Relaxed structures: amorphous Ge17As10Te73

A learned potential made each cell by melting and quenching, and DFT then relaxed it at 0 K.

A cell of the glass, with its volume free (10 As, 17 Ge and 73 Te atoms), relaxed in r2SCAN+rVV10:
100
Lattice="15.168 0 0 0 15.168 0 0 0 15.168" pbc="T T T"
Ge 3.783 9.27 0.027
As 6.933 13.533 0.004
Te 6.615 6.862 0.746
Te 12.605 2.423 0.756
Te 10.303 4.002 0.808
Te 13.599 10.265 1.031
Ge 4.288 5.63 1.114
As 5.917 11.675 1.271
Te 0.062 4.918 1.385
As 2.02 6.699 1.487
Te 7.237 0.376 1.64
Te 10.86 13.528 1.797
Te 9.578 9.322 2.017
Te 0.174 12.262 1.986
Ge 11.501 11.061 2.33
Te 2.614 14.392 2.545
Te 4.124 8.813 2.613
Te 3.188 2.06 2.704
Te 7.055 3.504 2.888
As 1.587 9.004 3.447
As 5.084 12.512 3.465
Te 11.789 2.131 3.599
Te 4.642 4.747 3.58
Te 13.314 14.995 3.706
Ge 14.718 5.661 3.906
Ge 6.705 14.366 3.912
Te 12.536 7.074 4.183
Te 7.433 7.077 4.712
Te 6.516 10.62 4.685
Te 8.761 4.632 4.844
Ge 13.935 9.275 4.827
Te 1.714 6.813 4.909
Te 9.622 8.848 4.852
Te 11.912 11.074 4.892
Te 8.991 13.7 5.076
Ge 3.776 1.437 5.162
Te 2.048 10.801 5.337
Te 2.368 14.4 5.401
As 6.175 0.943 5.62
Te 14.502 3.614 5.6
Te 14.578 0.093 6.347
Te 4.456 10.323 6.603
Te 3.06 3.226 6.935
Te 10.912 6.014 7.016
Te 14.269 12.323 7.045
Te 5.653 4.162 7.236
Te 5.062 6.921 7.32
Te 11.449 2.606 7.418
Ge 7.826 13.231 7.366
Te 5.473 14.352 7.494
Te 14.065 9.382 7.652
Te 7.688 10.653 7.843
Te 15.119 5.044 7.9
Te 12.237 15.151 7.963
Te 11.394 9.329 8.547
Te 1.73 15.145 8.57
Te 9.049 2.386 8.831
Te 8.887 5.256 8.788
Ge 0.913 12.739 8.956
Te 2.908 6.711 9.126
Te 9.351 14.293 9.284
Te 12.768 5.373 9.514
Te 2.866 11.064 9.543
Te 5.637 1.922 9.933
Ge 8.534 10.614 10.316
As 10.849 11.489 10.258
Ge 11.223 7.578 10.777
Te 5.915 4.573 10.901
Te 14.313 12.473 10.924
Te 8.63 8.096 11.013
Te 1.294 9.326 10.993
Te 1.637 2.927 11.202
Te 14.746 6.162 11.455
Ge 7.964 14.094 11.561
Ge 3.53 5.828 11.659
Te 6.717 11.847 11.737
Te 5.177 8.036 11.848
Te 10.24 5.216 11.943
Te 2.95 14.081 11.92
Te 13.722 0.194 11.953
Ge 6.443 0.806 12.13
Ge 1.125 0.739 12.413
Te 12.822 8.739 12.483
As 11.627 11.078 12.643
Te 12.989 2.805 12.874
Te 0.55 11.219 12.942
Ge 0.218 4.127 13.132
Te 10.077 14.389 13.103
Te 8.078 2.297 13.48
As 6.55 4.451 13.494
Te 4.476 0.232 13.77
Te 9.553 10.354 14.117
As 6 8.753 14.232
Te 1.741 7.875 14.316
Te 4.243 3.686 14.522
Te 10.935 6.207 14.502
Te 3.748 11.849 14.898
Te 14.458 13.831 14.896
Te 0.9 0.928 15.049
Ge 9.277 12.794 15.023

A cell of the glass, with its volume free (10 As, 17 Ge and 73 Te atoms), relaxed in r2SCAN+rVV10:
100
Lattice="15.1359 0 0 0 15.1359 0 0 0 15.1359" pbc="T T T"
Te 9.067 4.56 0.139
Ge 6.915 12.594 0.052
Ge 11.191 10.794 0.474
Te 4.653 3.135 0.656
Te 5.438 10.362 0.702
Te 1.348 5.755 0.796
Te 14.612 13.441 0.866
Te 1.875 12.062 0.994
Ge 2.997 7.989 1.076
Ge 7.491 8.706 1.169
Te 7.954 1.091 1.579
Te 12.584 6.602 1.609
Ge 10.957 4.637 1.94
Ge 2.54 3.792 2.044
Te 8.446 13.493 2.031
As 12.527 2.694 2.227
Te 9.309 10.275 2.209
Te 13.212 10.758 2.181
Te 0.882 1.798 2.393
Te 1.288 9.383 2.724
Te 4.813 0.662 2.929
Te 6.84 6.801 2.858
Te 4.449 8.051 3.41
As 2.791 14.236 3.647
Te 11.139 1.183 3.895
Te 0.691 6.788 3.907
Te 11.815 12.268 4.137
Ge 13.016 6.521 4.269
Te 10.095 5.283 4.382
Te 4.171 12.166 4.518
Te 2.922 4.366 4.589
Ge 4.777 2.517 4.825
Te 7.103 3.645 4.843
Te 13.597 14.206 4.876
Te 13.855 4.06 5.15
Te 7.397 10.965 5.39
Ge 11.392 3.253 5.466
Te 10.425 8.956 5.586
Te 0.213 12.053 5.617
As 6.375 13.373 5.835
Te 2.039 0.319 5.916
As 2.355 9.257 6.349
Te 13.094 8.626 6.47
As 9.719 11.258 6.625
Te 0.892 7.131 6.731
Te 4.712 8.137 6.761
Te 9.062 14.492 6.777
Te 4.444 1.235 7.094
Ge 2.388 12.887 7.098
Ge 6.208 4.773 7.182
Te 8.341 6.515 7.371
Te 10.045 2.555 7.611
Te 0.948 3.063 8.108
Te 13.464 10.967 8.132
Te 5.503 12.734 8.305
Te 12.965 5.462 8.505
Ge 10.251 5.008 8.588
Te 7.011 2.7 8.736
Te 2.169 10.259 8.814
Te 13.543 2.706 9.02
Te 8.951 10.825 9.176
Te 3.858 5.107 9.429
Te 4.776 9.22 9.362
Te 9.431 13.711 9.387
Te 1.7 14.273 9.515
Te 7.69 7.792 9.731
As 14.422 13.529 10.133
Te 6.656 14.437 10.146
Ge 1.457 4.412 10.249
Te 0.583 6.892 10.461
Te 12.182 9.984 10.453
Ge 5.372 3.367 10.653
As 13.195 6.442 11.025
Te 9.75 5.31 11.143
As 14.623 9.879 11.458
Te 4.298 1.202 11.61
Te 11.417 3.11 11.602
Te 2.54 12.252 11.675
Te 6.182 11.226 11.77
Te 13.625 0.268 11.95
Te 3.833 7.925 12.229
As 15.056 12.243 12.18
Te 11.957 13.114 12.242
Te 0.409 3.262 12.412
Te 8.545 1.042 12.533
Te 6.493 4.674 12.637
As 13.319 4.599 12.713
Te 8.501 11.995 13.196
Ge 5.781 9.238 13.344
Ge 6.04 1.272 13.76
Te 4.036 5.211 13.844
Te 11.329 8.948 13.775
Te 7.877 7.791 13.885
Te 14.086 8.88 13.857
Te 2.294 10.297 13.92
Te 4.918 14.046 14.561
Ge 9.49 1.975 14.779
Te 10.834 13.331 14.829
Te 0.599 0.698 14.997
Te 12.107 1.652 15.002

A cell of the glass, with its volume free (10 As, 17 Ge and 73 Te atoms), relaxed in r2SCAN+rVV10:
100
Lattice="15.1257 0 0 0 15.1257 0 0 0 15.1257" pbc="T T T"
Ge 11.714 0.382 0.012
Ge 14.208 9.161 0.116
Te 1.681 1.266 0.169
Te 8.368 13.684 0.576
Te 11.407 5.859 0.724
Te 8.596 9.135 0.838
Te 11.965 9.752 1.207
Te 12.995 2.031 1.638
Te 11.014 13.528 1.572
Te 4.241 4.49 1.651
Te 0.474 7.52 1.668
Te 2.83 10.339 1.743
Te 2.861 13.083 1.99
Te 1.804 3.134 2.277
Te 7.549 5.834 2.347
As 9.745 7.259 2.313
Te 14.182 14.157 2.633
Te 13.36 6.115 2.723
Te 8.679 1.568 2.799
Te 6.713 11.537 2.843
Te 5.199 0.758 3.114
Ge 11.144 1.888 3.552
Te 14.588 11.526 3.627
Ge 4.926 13.309 3.609
Ge 8.512 3.938 3.85
As 4.876 7.98 4.001
Te 1.946 5.591 4.325
As 3.256 9.838 4.295
Te 11.028 4.289 4.637
Te 10.249 11.014 4.69
Te 6.785 9.66 4.832
Te 14.42 2.844 4.925
Ge 13.933 0.29 4.978
As 2.444 14.982 5.133
Te 1.085 8.61 5.153
Te 11.405 0.164 5.512
Ge 5.49 1.681 5.579
Te 6.573 4.078 5.656
Te 12.865 11.246 5.744
Te 4.141 13.188 6.108
As 3.4 5.169 6.446
Te 3.082 1.967 6.571
Te 4.737 7.455 6.558
Te 9.121 12.613 6.592
Te 0.936 11.002 6.655
Te 0.433 14.359 6.746
As 11.232 8.093 6.828
Te 13.65 6.883 6.908
Te 9.399 6.21 7.059
Te 6.817 0.101 7.2
As 8.592 2.033 7.677
Ge 14.675 3.052 7.748
Te 8.204 8.519 8.112
Te 12.263 4.211 8.408
Te 1.996 5.978 8.575
Te 4.773 10.378 8.808
Te 13.829 0.758 9.015
Te 6.986 3.692 8.986
Te 2.067 9.98 9.01
Te 14.112 8.481 9.196
Ge 11.507 8.63 9.255
Te 8.432 11.702 9.289
Te 12.309 12.794 9.326
Te 9.659 0.515 9.555
Te 3.483 14.478 9.55
Ge 11.744 2.084 9.922
Ge 10.797 10.874 10.176
Ge 5.278 12.603 10.345
Te 2.899 4.123 10.372
As 8.178 7.312 10.482
Te 14.396 11.717 10.747
Te 13.98 4.704 10.933
Te 10.729 6.832 10.945
Te 5.014 5.933 11.155
Te 0.738 1.822 11.36
Te 7.379 2.399 11.471
Te 1.765 8.226 11.936
Ge 4.444 8.906 11.895
Te 7.665 9.531 11.885
Te 2.048 14.517 11.916
Te 11.968 3.181 12.331
Te 3.825 11.615 12.445
Ge 6.211 4.314 12.858
Te 10.804 11.053 12.865
Te 6.276 14.651 12.885
Te 13.56 7.944 13.048
Ge 13.269 12.151 13.086
As 8.887 14.305 13.199
Te 13.334 14.779 13.197
As 1.962 3.053 13.407
Te 8.391 5.646 13.502
Te 15.097 4.812 13.759
Te 9.695 1.625 13.89
Te 2.333 6.517 14.007
Ge 7.308 7.972 14.008
Ge 11.095 8.349 14.158
Te 6.037 12.035 14.151
Te 4.821 8.364 14.628
Te 0.137 11.488 14.697
Te 5.332 2.826 14.835

A cell of the glass, with its volume free (10 As, 17 Ge and 73 Te atoms), relaxed in r2SCAN+rVV10:
100
Lattice="15.1105 0 0 0 15.1105 0 0 0 15.1105" pbc="T T T"
Te 3.31 10.301 0.011
Te 7.406 5.773 0.052
Te 13.007 6.46 0.072
Te 5.299 8.135 0.261
Te 2.15 0.75 0.45
Ge 3.087 3.196 0.744
Te 9.819 14.234 0.671
As 4.248 12.616 0.765
Te 10.438 3.476 0.871
Te 1.755 6.803 0.902
Te 14.562 12.651 0.899
Te 11.368 9.905 1.327
Te 6.58 11.836 1.555
Te 13.61 1.218 1.659
Te 14.555 8.119 1.727
As 5.165 2.528 1.941
As 12.837 3.759 1.891
As 1.447 4.491 2.103
Ge 6.507 4.576 2.282
Ge 11.645 14.782 2.473
Te 9.727 6.681 2.64
Ge 2.83 0.645 3.039
Te 7.692 8.557 3.242
Te 12.975 12.616 3.199
Te 7.785 0.961 3.514
Te 8.668 3.707 3.508
Te 2.953 13.112 3.497
Te 5.12 6.32 3.686
As 12.082 6.688 4.098
Te 6.428 13.101 4.129
Te 3.09 4.479 4.214
Te 0.532 1.608 4.32
Te 3.512 9.522 4.432
Te 12.294 4.063 4.496
Te 10.314 0.5 4.589
Te 0.724 9.532 4.821
Te 8.958 12.164 4.779
Te 0.027 6.867 4.991
Ge 4.571 1.728 5.244
Te 12.309 9.903 5.331
Te 8.223 9.644 5.689
Te 13.385 1.138 6.039
Te 3.036 13.466 6.391
Te 11.466 7.277 6.542
Te 2.2 1.519 6.608
Te 13.808 13.397 6.573
Te 4.304 10.795 6.703
Te 5.507 14.674 6.834
Te 5.392 3.666 7.078
Te 7.898 2.654 7.546
Ge 0.475 6.42 7.55
Te 3.108 6.372 7.729
Te 11.393 4.627 7.79
Te 13.343 10.658 7.77
Te 7.46 6.935 7.942
Te 9.694 13.706 8.185
Te 0.013 4.018 8.404
Ge 8.951 4.84 8.521
Te 11.298 0.793 8.615
Te 10.439 9.837 9.028
Ge 13.37 14.278 8.974
Te 1.08 11.296 9.279
Te 14.196 7.666 9.397
Te 4.035 2.607 9.631
Ge 3.938 8.695 9.588
Ge 8.103 8.788 9.758
Te 3.292 12.976 9.807
Te 0.007 0.805 9.969
As 2.907 5.027 10.008
Te 6.223 10.609 9.999
Ge 10.519 12.221 10.189
As 13.737 5.223 10.379
As 12.877 12.687 10.781
Te 6.048 14.37 10.923
Te 4.922 6.514 11.055
Te 9.207 4.6 11.166
As 6.749 3.56 11.261
Ge 1.844 14.628 11.3
Te 7.913 1.205 11.621
Ge 0.959 10.646 11.846
Te 2.599 8.553 11.986
Te 8.251 7.46 12.147
Te 2.961 1.66 12.244
Te 11.045 8.487 12.331
Te 0.273 5.496 12.397
Te 9.131 12.227 12.407
Te 12.425 14.722 12.393
Ge 4.913 10.812 12.605
Te 13.871 9.56 12.994
Te 1.336 12.888 13.223
Te 11.87 3.492 13.394
Te 14.597 3.13 13.617
Te 5.884 13.294 13.587
Ge 6.154 3.931 13.677
Te 3.622 4.618 13.73
Te 7.133 9.665 13.849
Ge 11.157 13.027 13.888
Ge 12.758 11.283 14.682
As 10.779 7.803 14.935
Te 6.549 1.729 14.974

A cell of the glass, with its volume free (10 As, 17 Ge and 73 Te atoms), relaxed in r2SCAN+rVV10:
100
Lattice="15.2237 0 0 0 15.2237 0 0 0 15.2237" pbc="T T T"
Te 14.562 8.833 0.513
Te 2.452 11.504 0.452
Te 0.42 13.5 0.455
Te 5.991 1.32 0.557
Ge 0.221 2.737 0.556
Te 10.976 12.873 0.624
Te 6.811 6.964 0.805
Te 9.754 0.189 0.918
Te 13.679 0.845 1.098
Te 5.895 12.83 1.233
Te 11.607 6.805 1.341
Te 8.665 3.366 1.444
Te 2.324 14.863 2.071
Te 8.292 13.165 2.534
Te 2.822 6.756 2.617
Te 1.209 3.597 2.811
Ge 5.397 7.031 2.997
As 9.697 6.263 3.169
Te 11.691 10.285 3.325
Te 4.938 1.883 3.438
Te 10.78 3.626 3.391
Ge 7.17 3.264 3.601
Te 9.132 9.172 3.601
Te 5.721 9.496 3.855
Te 14.537 12.472 3.872
Te 15.075 1.922 4.566
Te 14.464 7.845 4.668
Te 6.642 5.576 4.806
Ge 1.844 7.925 4.771
Te 2.603 10.468 4.808
Te 12.544 14.022 4.917
As 14.547 5.21 5.074
Te 8.847 2.281 5.374
Te 10.743 7.053 5.412
Ge 11.208 11.808 5.385
Te 3.899 3.514 5.566
Te 12.139 4.68 6.069
Te 8.707 12.143 6.064
Te 0.379 11.282 6.22
Ge 1.901 1.936 6.284
Te 1.771 14.538 6.261
Te 5.446 8.838 6.544
Te 6.446 1.446 6.913
Te 2.581 6.725 6.998
As 8.013 8.393 7.109
Ge 0.346 5.387 7.329
Te 12.353 10.431 7.272
Te 5.462 13.098 7.34
As 8.393 10.613 8.166
Te 7.76 4.734 8.399
As 3.107 13.645 8.355
Te 1.12 3.16 8.482
As 5.613 10.897 8.753
Te 5.152 4.062 8.949
Te 0.127 8.697 8.926
Te 8.138 1.104 9.027
Te 12.164 2.412 9.068
As 14.124 6.371 9.132
Te 10.352 7.249 9.227
Te 14.312 13.888 9.214
Te 3.639 0.806 9.319
As 7.729 7.221 9.303
Ge 12.503 11.943 9.445
Te 10.242 13.418 9.466
Te 3.061 10.664 9.617
Ge 10.348 9.931 9.731
Te 4.101 8.134 10.128
Ge 12.993 0.453 10.588
Ge 13.94 10.133 10.649
Te 6.023 0.718 10.898
Te 0.493 5.621 11.073
Te 6.587 11.829 11.24
Te 11.733 4.041 11.253
Te 4.851 4.919 11.612
Te 8.254 9.655 11.677
Te 10.889 14.719 11.878
Te 12.511 8.494 12.03
Te 14.952 1.313 12.073
Ge 14.191 3.816 12.171
Te 0.473 11.41 12.151
As 4.927 8.435 12.612
Te 8.27 2.074 12.732
As 4.605 10.916 12.926
Ge 6.92 4.257 13.116
Te 8.612 6.298 13.051
Te 4.215 14.317 13.195
Te 9.511 11.686 13.651
Te 2.696 7.703 13.839
Te 13.201 12.432 13.914
Te 2.291 2.632 14.174
Ge 1.21 9.808 14.169
Te 10.869 5.232 14.316
Ge 12.68 9.839 14.255
Ge 6.781 14.406 14.284
Te 11.765 1.51 14.422
Te 14.309 4.769 14.617
Te 5.119 5.002 15.042
Te 10.252 9.417 15.138
Te 6.022 10.35 15.09
Ge 3.557 0.596 15.217

A cell of the glass, with its volume free (10 As, 17 Ge and 73 Te atoms), relaxed in r2SCAN+rVV10:
100
Lattice="15.144 0 0 0 15.144 0 0 0 15.144" pbc="T T T"
Te 2.595 12.31 0.235
Te 13.916 2.735 0.325
Te 10.943 5.085 0.699
Te 8.616 10.811 0.726
Te 5.322 12.191 0.76
Ge 10.546 14.438 0.825
Te 13.473 8.284 1.008
Te 5.607 1.845 1.322
Ge 3.161 2.879 1.387
Te 9.283 8.231 1.544
Te 9.355 1.5 1.607
Te 1.38 1.058 1.997
Ge 5.254 6.218 2.139
Te 10.691 12.228 2.246
Te 2.748 5.248 2.595
As 13.51 6.303 2.739
Te 1.7 9.197 2.667
Te 4.916 14.729 2.908
Te 14.299 12.658 3.205
Te 5.471 8.811 3.409
Te 6.593 4.542 3.693
Te 12.91 0.507 3.865
Te 1.738 11.667 3.964
Te 10.121 4.586 4.235
As 11.526 6.83 4.177
Te 8.744 1.187 4.281
Te 7.266 13.995 4.307
Te 0.675 2.789 4.38
Te 0.007 7.527 4.561
Te 5.074 11.529 4.658
As 3.008 1.639 4.837
Te 11.921 10.042 4.924
Te 7.862 8.548 4.98
As 11.307 13.857 5.019
Te 12.165 2.91 5.128
Ge 2.279 5.204 5.409
As 13.197 12.254 5.539
Ge 6.701 6.305 5.592
Te 2.493 14.517 6.102
Te 12.998 6.311 6.31
Te 4.31 7.23 6.382
Te 4.099 3.314 6.534
Te 1.013 10.309 6.491
Te 8.592 11.943 6.751
As 12.289 8.851 7.263
Te 14.718 2.189 7.398
Te 5.234 11.463 7.384
Te 11.351 14.978 7.362
Te 6.824 0.609 7.733
Te 7.53 5.058 7.723
Te 9.854 8.013 7.69
Ge 8.955 14.213 7.971
As 2.61 11.673 8.135
Ge 1.185 0.271 8.167
Ge 2.323 3.607 8.62
Te 0.889 6.168 8.618
Ge 5.465 6.364 8.631
Te 11.341 3.325 8.805
Ge 9.188 10.376 8.959
Te 11.739 11.35 8.983
Te 0.141 8.89 9.108
Te 14.905 13.454 9.102
As 2.676 9.576 9.572
Ge 13.562 2.273 9.75
Te 2.822 1.281 9.867
Te 6.077 8.574 9.924
Ge 7.366 1.031 10.274
Te 4.331 4.625 10.288
Te 9.311 14.448 10.558
Te 12.795 7.288 10.799
Te 13.33 14.994 10.844
Te 7.665 3.536 11.032
Ge 10.236 3.84 11.064
Ge 12.056 9.806 11.077
Te 4.804 13.4 11.073
Te 14.928 3.836 11.374
Te 2.616 6.456 11.504
Te 10.327 6.354 11.791
Te 6.954 11.784 11.76
Te 2.619 10.842 11.895
Te 5.654 0.621 12.186
Te 6.856 7.23 12.198
Te 14.02 11.061 12.315
Te 9.9 9.977 12.502
Ge 10.851 12.531 12.715
Te 0.639 14.851 12.809
Te 11.147 2.218 12.892
Ge 0.362 2.268 13.407
Ge 4.546 6.597 13.363
Te 1.247 9.012 13.482
As 12.479 4.264 13.855
Te 5.997 10.277 13.936
Te 2.723 3.27 13.955
Te 8.866 13.77 14.106
Te 2.843 15.003 14.649
Te 12.564 11.77 14.778
As 11.197 7.566 14.946
Te 5.905 4.949 14.995
Te 13.028 14.65 15.025
Te 3.433 8.195 15.111
